Relaxed crystal structures

Sr3Y2Sb4 (P-3m1), relaxed in r2SCAN:
{"group": "P-3m1", "cell": {"a": 4.626, "c": 18.582}, "sites": [["Sr", "1a", 0, 0, 0], ["Sr", "2d", "1/3", "2/3", 0.3836], ["Y", "2d", "1/3", "2/3", 0.8038], ["Sb", "2c", 0, 0, 0.2909], ["Sb", "2d", "1/3", "2/3", 0.1107]]}

Sr3Y2Sb4 (R3), relaxed in r2SCAN:
{"group": "R3", "cell": {"a": 13.529, "c": 17.046}, "sites": [["Sr", "3a", 0, 0, 0.32], ["Sr", "3a", 0, 0, 0.5733], ["Sr", "3a", 0, 0, 0.8203], ["Sr", "9b", 0.7862, 0.0735, 0.6444], ["Y", "9b", 0.7998, 0.0649, 0.1385], ["Y", "9b", 0.6186, 0.7404, 0.5628], ["Sr", "9b", 0.6177, 0.74, 0.0592], ["Sb", "9b", 0.1736, 0.9621, 0.2081], ["Sb", "9b", 0.835, 0.5474, 0.2797], ["Sb", "9b", 0.17, 0.945, 0.7112], ["Sb", "9b", 0.8386, 0.5527, 0.7983]]}

Sr3Y2Sb4 (Pnma), relaxed in r2SCAN:
{"group": "Pnma", "cell": {"a": 9.028, "b": 4.518, "c": 31.914}, "sites": [["Sb", "4c", 0.7502, 0.25, 0.4958], ["Sr", "4c", 0.9179, 0.75, 0.5493], ["Sr", "4c", 0.4497, 0.25, 0.5531], ["Sb", "4c", 0.474, 0.75, 0.6405], ["Y", "4c", 0.7065, 0.25, 0.6573], ["Sb", "4c", 0.939, 0.75, 0.6523], ["Sr", "4c", 0.2004, 0.25, 0.6509], ["Y", "4c", 0.4538, 0.75, 0.7487], ["Sb", "4c", 0.7032, 0.25, 0.7501]]}

Sr3Sb2 (Pnma), no spin, relaxed in r2SCAN:
{"group": "Pnma", "cell": {"a": 8.584, "b": 4.861, "c": 18.243}, "sites": [["Sb", "4c", 0.7679, 0.25, 0.545], ["Sb", "4c", 0.3481, 0.75, 0.6992], ["Sr", "4c", 0.9838, 0.75, 0.6071], ["Sr", "4c", 0.3673, 0.25, 0.5633], ["Sr", "4c", 0.6425, 0.25, 0.718]]}

Sr3Y2Sb4 (Pmc21), relaxed in r2SCAN:
{"group": "Pmc2_1", "cell": {"a": 4.592, "b": 62.214, "c": 8.709}, "sites": [["Sb", "2b", 0.5, 0, 0.4197], ["Y", "2a", 0, -0.0003, 0.1696], ["Y", "2b", 0.5, 0.0498, 0.4199], ["Y", "2b", 0.5, 0.0496, 0.9193], ["Sb", "2a", 0, 0.0493, 0.1698], ["Sb", "2a", 0, 0.05, 0.6694], ["Sb", "2b", 0.5, 0.0995, 0.4195], ["Sb", "2b", 0.5, 0.0993, 0.9195], ["Y", "2a", 0, 0.0986, 0.1691], ["Y", "2a", 0, 0.0998, 0.6697], ["Y", "2b", 0.5, 0.1487, 0.4224], ["Y", "2b", 0.5, 0.1491, 0.9141], ["Sb", "2a", 0, 0.1477, 0.1736], ["Sb", "2a", 0, 0.1501, 0.6642], ["Sb", "2b", 0.5, 0.2125, 0.3835], ["Sr", "2a", 0, 0.2052, 0.6756], ["Sb", "2b", 0.5, 0.1975, 0.935], ["Y", "2a", 0, 0.1953, 0.1696], ["Sb", "2a", 0, 0.2639, 0.7827], ["Sr", "2b", 0.5, 0.2482, 1.0105], ["Sr", "2a", 0, 0.2548, 0.4104], ["Sb", "2b", 0.5, 0.2886, 0.2681], ["Sr", "2a", 0, 0.3076, 0.0394], ["Sr", "2b", 0.5, 0.2967, 0.6519], ["Sb", "2a", 0, 0.337, 0.6781], ["Sr", "2b", 0.5, 0.3406, 0.3837], ["Sr", "2b", 0.5, 0.3616, 0.8835], ["Sb", "2a", 0, 0.3655, 0.1788], ["Sr", "2a", 0, 0.394, 0.54], ["Sr", "2b", 0.5, 0.4058, 0.1553], ["Sb", "2b", 0.5, 0.4127, 0.7642], ["Sb", "2a", 0, 0.4384, 0.2935], ["Sr", "2a", 0, 0.4452, 0.9025], ["Sr", "2b", 0.5, 0.4569, 0.5184], ["Sb", "2b", 0.5, 0.4854, 0.878], ["Sr", "2a", 0, 0.4895, 0.1733]]}

Sr3Y2Sb4 (Pnma), relaxed in r2SCAN:
{"group": "Pnma", "cell": {"a": 25.473, "b": 4.546, "c": 11.167}, "sites": [["Y", "4c", 0.5218, 0.25, 0.6591], ["Y", "4c", 0.5645, 0.75, 0.0029], ["Sr", "4c", 0.6358, 0.25, 0.3289], ["Sr", "4c", 0.7194, 0.25, 0.9893], ["Sr", "4c", 0.6701, 0.75, 0.7037], ["Sb", "4c", 0.5776, 0.75, 0.5051], ["Sb", "4c", 0.7247, 0.75, 0.203], ["Sb", "4c", 0.5275, 0.25, 0.1737], ["Sb", "4c", 0.6112, 0.25, 0.8559]]}

Sr3Y2Sb4 (P21/m), relaxed in r2SCAN:
{"group": "P2_1/m", "cell": {"a": 8.691, "b": 4.583, "c": 62.918, "beta": 91.67}, "sites": [["Y", "2e", 0.8796, 0.75, 0.0249], ["Y", "2e", 0.3808, 0.75, 0.0246], ["Sb", "2e", 0.1303, 0.25, 0.024], ["Sb", "2e", 0.63, 0.25, 0.0248], ["Sb", "2e", 0.8901, 0.75, 0.0741], ["Sb", "2e", 0.3909, 0.75, 0.0742], ["Y", "2e", 0.1405, 0.25, 0.0725], ["Y", "2e", 0.6402, 0.25, 0.0741], ["Y", "2e", 0.8972, 0.75, 0.1232], ["Y", "2e", 0.4042, 0.75, 0.1237], ["Sb", "2e", 0.1512, 0.25, 0.1206], ["Sb", "2e", 0.6505, 0.25, 0.1242], ["Sb", "2e", 0.9228, 0.75, 0.1733], ["Sb", "2e", 0.4014, 0.75, 0.1753], ["Y", "2e", 0.1568, 0.25, 0.1666], ["Y", "2e", 0.6709, 0.25, 0.1747], ["Sb", "2e", 0.7073, 0.25, 0.2224], ["Sr", "2e", 0.9428, 0.75, 0.2294], ["Sr", "2e", 0.3525, 0.25, 0.2204], ["Sb", "2e", 0.2815, 0.75, 0.2584], ["Sr", "2e", 0.5837, 0.25, 0.2696], ["Sr", "2e", 0.0829, 0.25, 0.2855], ["Sb", "2e", 0.7927, 0.75, 0.2945], ["Sr", "2e", 0.4549, 0.75, 0.3227], ["Sr", "2e", 0.8374, 0.25, 0.333], ["Sb", "2e", 0.2261, 0.25, 0.338], ["Sb", "2e", 0.7058, 0.75, 0.366], ["Sr", "2e", 0.0992, 0.75, 0.3713], ["Sr", "2e", 0.4843, 0.25, 0.3837], ["Sb", "2e", 0.1344, 0.25, 0.4112], ["Sr", "2e", 0.8399, 0.75, 0.4159], ["Sr", "2e", 0.3438, 0.75, 0.4364], ["Sb", "2e", 0.6402, 0.25, 0.4409], ["Sr", "2e", 0.0034, 0.25, 0.4689], ["Sr", "2e", 0.6226, 0.75, 0.4806], ["Sb", "2e", 0.2325, 0.75, 0.487]]}

Sr3YSb3 (P21/m), no spin, relaxed in r2SCAN:
{"group": "P2_1/m", "cell": {"a": 8.675, "b": 4.605, "c": 13.229, "beta": 93.63}, "sites": [["Y", "2e", 0.6167, 0.25, 0.1105], ["Sb", "2e", 0.3644, 0.75, 0.1138], ["Sb", "2e", 0.8188, 0.75, 0.2144], ["Sr", "2e", 0.1172, 0.25, 0.1779], ["Sb", "2e", 0.2509, 0.25, 0.4364], ["Sr", "2e", 0.476, 0.75, 0.3608], ["Sr", "2e", 0.8686, 0.25, 0.4054]]}

Sr3YSb3 (R3c), no spin, relaxed in r2SCAN:
{"group": "R3c", "cell": {"a": 14.035, "c": 8.275}, "sites": [["Y", "6a", 0, 0, 0.15], ["Sr", "18b", 0.2142, 0.9268, 0.299], ["Sb", "18b", 0.8439, 0.0391, 0.4289]]}

Sr3YSb3 (R3), no spin, relaxed in r2SCAN:
{"group": "R3", "cell": {"a": 13.862, "c": 16.959}, "sites": [["Sr", "3a", 0, 0, 0.073], ["Y", "3a", 0, 0, 0.3271], ["Sr", "3a", 0, 0, 0.5806], ["Sr", "3a", 0, 0, 0.8321], ["Sr", "9b", 0.7915, 0.0772, 0.6509], ["Y", "9b", 0.7858, 0.075, 0.1526], ["Sr", "9b", 0.6195, 0.7394, 0.5679], ["Sr", "9b", 0.6212, 0.7372, 0.0697], ["Sb", "9b", 0.1598, 0.9657, 0.2164], ["Sb", "9b", 0.8414, 0.5509, 0.2979], ["Sb", "9b", 0.1631, 0.9464, 0.7223], ["Sb", "9b", 0.8359, 0.5401, 0.7981]]}

Sr3Y2Sb4 (I-4), relaxed in r2SCAN:
{"group": "I-4", "cell": {"a": 9.813, "c": 44.411}, "sites": [["Sb", "2a", 0, 0, 0], ["Sr", "8g", 0.3196, 0.0688, 0.9873], ["Sb", "8g", 0.2507, 0.362, 0.0305], ["Sb", "4f", 0, 0.5, 0.9458], ["Sr", "8g", 0.5771, 0.3249, 0.041], ["Y", "8g", 0.8203, 0.9254, 0.0687], ["Sb", "8g", 0.1045, 0.7775, 0.0848], ["Sb", "4e", 0, 0, 0.6106], ["Sr", "8g", 0.8225, 0.5607, 0.1008], ["Sr", "8g", 0.5777, 0.1836, 0.1152], ["Sb", "8g", 0.2563, 0.1165, 0.1439], ["Sb", "4f", 0, 0.5, 0.1676], ["Sr", "8g", 0.0803, 0.8142, 0.1648], ["Y", "8g", 0.316, 0.4082, 0.1785], ["Sb", "8g", 0.3898, 0.71, 0.1825], ["Y", "4f", 0, 0.5, 0.8165], ["Sr", "2c", 0, 0.5, 0.25], ["Y", "8g", 0.3935, 0.6986, 0.2479], ["Sb", "2d", 0, 0.5, 0.75], ["Sb", "8g", 0.1019, 0.8124, 0.2505]]}

Sr3Y2Sb4 (P1), relaxed in r2SCAN:
{"group": "P1", "cell": {"a": 9.648, "b": 9.667, "c": 9.638, "alpha": 88.64, "beta": 88.8, "gamma": 90.91}, "sites": [["Y", "1a", 0.935, 0.41, 0.075], ["Y", "1a", 0.0671, 0.9452, 0.4031], ["Y", "1a", 0.3967, 0.0767, 0.9441], ["Y", "1a", 0.4268, 0.9385, 0.5736], ["Y", "1a", 0.1768, 0.6864, 0.8259], ["Y", "1a", 0.676, 0.1818, 0.3263], ["Sr", "1a", 0.3146, 0.3241, 0.3222], ["Sr", "1a", 0.5711, 0.5768, 0.5787], ["Sr", "1a", 0.8256, 0.8379, 0.833], ["Sr", "1a", 0.57, 0.4368, 0.9343], ["Sr", "1a", 0.9292, 0.5779, 0.4326], ["Sr", "1a", 0.8196, 0.1861, 0.6901], ["Sr", "1a", 0.6804, 0.8222, 0.1826], ["Sr", "1a", 0.3237, 0.6804, 0.1838], ["Sr", "1a", 0.173, 0.3264, 0.6785], ["Sb", "1a", 0.3795, 0.0056, 0.2641], ["Sb", "1a", 0.2439, 0.3822, -0.0033], ["Sb", "1a", -0.0146, 0.2511, 0.3723], ["Sb", "1a", 0.1341, -0.0081, 0.728], ["Sb", "1a", 0.7224, 0.1349, 0.0161], ["Sb", "1a", 0.0056, 0.7398, 0.1222], ["Sb", "1a", 0.8828, 0.5113, 0.7713], ["Sb", "1a", 0.7513, 0.8923, 0.5001], ["Sb", "1a", 0.4839, 0.7763, 0.8728], ["Sb", "1a", 0.6339, 0.4903, 0.2572], ["Sb", "1a", 0.2496, 0.6489, 0.5142], ["Sb", "1a", 0.4967, 0.2416, 0.6297]]}

Sr3Y2Sb4 (R3c), relaxed in r2SCAN:
{"group": "R3c", "cell": {"a": 27.803, "c": 8.143}, "sites": [["Y", "18b", 0.5073, 0.0145, 0.15], ["Y", "18b", 0.9174, 0.0366, 0.2891], ["Sr", "18b", 0.3937, 0.0407, 0.302], ["Sr", "18b", 0.8843, 0.5372, 0.3168], ["Sr", "18b", 0.3968, 0.5322, 0.2923], ["Sb", "18b", 0.0782, 0.9731, 0.4456], ["Sb", "18b", 0.5817, 0.9874, 0.4324], ["Sb", "18b", 0.0631, 0.4767, 0.4283], ["Sb", "18b", 0.5879, 0.47, 0.4105]]}

Sr3Y2Sb4 (P1), relaxed in r2SCAN+rVV10:
{"group": "P1", "cell": {"a": 9.598, "b": 9.615, "c": 9.59, "alpha": 88.72, "beta": 88.82, "gamma": 90.9}, "sites": [["Y", "1a", 0.935, 0.41, 0.075], ["Y", "1a", 0.0681, 0.9454, 0.4015], ["Y", "1a", 0.3959, 0.0776, 0.9438], ["Y", "1a", 0.4276, 0.9386, 0.5737], ["Y", "1a", 0.1771, 0.6867, 0.8262], ["Y", "1a", 0.6761, 0.1821, 0.3269], ["Sr", "1a", 0.3156, 0.3258, 0.3228], ["Sr", "1a", 0.5725, 0.5777, 0.5791], ["Sr", "1a", 0.8263, 0.8394, 0.8334], ["Sr", "1a", 0.5707, 0.4372, 0.9332], ["Sr", "1a", 0.9294, 0.5792, 0.4323], ["Sr", "1a", 0.8213, 0.1863, 0.6899], ["Sr", "1a", 0.6808, 0.823, 0.1817], ["Sr", "1a", 0.3254, 0.6804, 0.1833], ["Sr", "1a", 0.1733, 0.3275, 0.6774], ["Sb", "1a", 0.3802, 0.0064, 0.2638], ["Sb", "1a", 0.2445, 0.3823, 0.9966], ["Sb", "1a", 0.9864, 0.2521, 0.3721], ["Sb", "1a", 0.1344, 0.993, 0.7284], ["Sb", "1a", 0.724, 0.1353, 0.0159], ["Sb", "1a", 0.0069, 0.7418, 0.1221], ["Sb", "1a", 0.8833, 0.5123, 0.7707], ["Sb", "1a", 0.7522, 0.8925, 0.5], ["Sb", "1a", 0.4851, 0.7765, 0.8727], ["Sb", "1a", 0.6344, 0.4913, 0.2567], ["Sb", "1a", 0.2505, 0.6492, 0.5137], ["Sb", "1a", 0.4976, 0.2426, 0.6299]]}

Sr3Y2Sb4 (Pmc21), relaxed in r2SCAN+rVV10:
{"group": "Pmc2_1", "cell": {"a": 4.573, "b": 61.852, "c": 8.663}, "sites": [["Sb", "2b", 0.5, 0.0001, 0.4197], ["Y", "2a", 0, -0.0003, 0.1697], ["Y", "2b", 0.5, 0.05, 0.4201], ["Y", "2b", 0.5, 0.0496, 0.9194], ["Sb", "2a", 0, 0.0494, 0.1699], ["Sb", "2a", 0, 0.0501, 0.6696], ["Sb", "2b", 0.5, 0.0999, 0.4197], ["Sb", "2b", 0.5, 0.0995, 0.9197], ["Y", "2a", 0, 0.0987, 0.1694], ["Y", "2a", 0, 0.1001, 0.6696], ["Y", "2b", 0.5, 0.1493, 0.4229], ["Y", "2b", 0.5, 0.1493, 0.9147], ["Sb", "2a", 0, 0.148, 0.1739], ["Sb", "2a", 0, 0.1506, 0.6649], ["Sb", "2b", 0.5, 0.2127, 0.3854], ["Sr", "2a", 0, 0.2056, 0.6772], ["Sb", "2b", 0.5, 0.1978, 0.9357], ["Y", "2a", 0, 0.1956, 0.1704], ["Sb", "2a", 0, 0.2638, 0.786], ["Sr", "2b", 0.5, 0.2484, 0.0155], ["Sr", "2a", 0, 0.255, 0.4129], ["Sb", "2b", 0.5, 0.2889, 0.2711], ["Sr", "2a", 0, 0.3079, 0.0416], ["Sr", "2b", 0.5, 0.2967, 0.6553], ["Sb", "2a", 0, 0.3371, 0.6811], ["Sr", "2b", 0.5, 0.3406, 0.3874], ["Sr", "2b", 0.5, 0.3617, 0.8872], ["Sb", "2a", 0, 0.3655, 0.1815], ["Sr", "2a", 0, 0.3939, 0.543], ["Sr", "2b", 0.5, 0.4059, 0.1591], ["Sb", "2b", 0.5, 0.4127, 0.7677], ["Sb", "2a", 0, 0.4384, 0.2985], ["Sr", "2a", 0, 0.4452, 0.9071], ["Sr", "2b", 0.5, 0.4572, 0.5238], ["Sb", "2b", 0.5, 0.4855, 0.8837], ["Sr", "2a", 0, 0.4895, 0.178]]}

Sr3Y2Sb4 (C2/c), relaxed in r2SCAN:
{"group": "C2/c", "cell": {"a": 12.272, "b": 12.301, "c": 16.344, "beta": 107.83}, "sites": [["Sr", "8f", 0.0531, 0.1442, 0.1266], ["Sr", "8f", 0.1842, 0.1057, 0.7713], ["Sr", "8f", 0.2454, 0.4265, 0.4795], ["Y", "4c", 0.25, 0.25, 0], ["Y", "4e", 0, 0.3974, 0.25], ["Y", "8f", 0.0543, 0.3536, 0.6245], ["Sb", "8f", 0.0317, 0.1137, 0.9131], ["Sb", "8f", 0.0796, 0.3978, 0.0749], ["Sb", "8f", 0.1661, 0.4005, 0.8245], ["Sb", "8f", 0.1874, 0.2187, 0.3383]]}

Sr3Y2Sb4 (C2/c), no spin, relaxed in r2SCAN:
{"group": "C2/c", "cell": {"a": 12.204, "b": 12.206, "c": 16.556, "beta": 108.24}, "sites": [["Y", "8f", 0.0564, 0.1451, 0.1265], ["Sr", "8f", 0.1846, 0.1005, 0.7796], ["Sr", "8f", 0.244, 0.4222, 0.4703], ["Sr", "4c", 0.25, 0.25, 0], ["Sr", "4e", 0, 0.3947, 0.25], ["Y", "8f", 0.0545, 0.3553, 0.6241], ["Sb", "8f", 0.0112, 0.1052, 0.9147], ["Sb", "8f", 0.0679, 0.3904, 0.0724], ["Sb", "8f", 0.1725, 0.3933, 0.8214], ["Sb", "8f", 0.1769, 0.1905, 0.3366]]}
